Relaxed structures from a DFT study of the gas-phase reaction HfCpCl3 + SiH(OSiH3)3 → HfHCpCl2 + SiCl(OSiH3)3; second reactant: a molecular model of a hydride, surface modeled: silica

They can include metastable forms and fragments. Learned potentials proposed many of the starting structures.

The products' complex (5 C, 3 Cl, 15 H, 1 Hf, 3 O and 4 Si atoms, singlet), relaxed in ωB97X-D3(BJ):
31
pbc="F F F"
Hf -1.38 -0.393 0.1
C -2.409 -2.151 -1.303
H -1.904 -3.116 -1.346
C -3.405 -1.774 -0.364
H -3.79 -2.399 0.44
C -3.761 -0.432 -0.618
H -4.474 0.164 -0.05
C -2.995 0.024 -1.726
H -3.028 1.027 -2.151
C -2.173 -1.045 -2.161
H -1.471 -1.019 -2.992
Cl -1.114 -2.072 1.79
Cl -2.038 1.777 0.917
Cl 2.456 -1.615 -0.301
Si 0.821 1.528 -2.377
H 1.365 2.719 -3.073
H -0.553 1.838 -1.908
H 0.804 0.379 -3.311
O 1.837 1.267 -1.101
Si 1.932 0.293 0.168
H 0.008 -0.467 -1.106
O 3.08 0.864 1.154
Si 4.497 0.341 1.821
H 4.271 -0.922 2.564
H 5.503 0.124 0.754
H 4.954 1.401 2.749
O 0.564 0.322 1.107
Si 0.588 0.753 2.755
H -0.75 0.517 3.313
H 0.972 2.177 2.842
H 1.592 -0.109 3.417
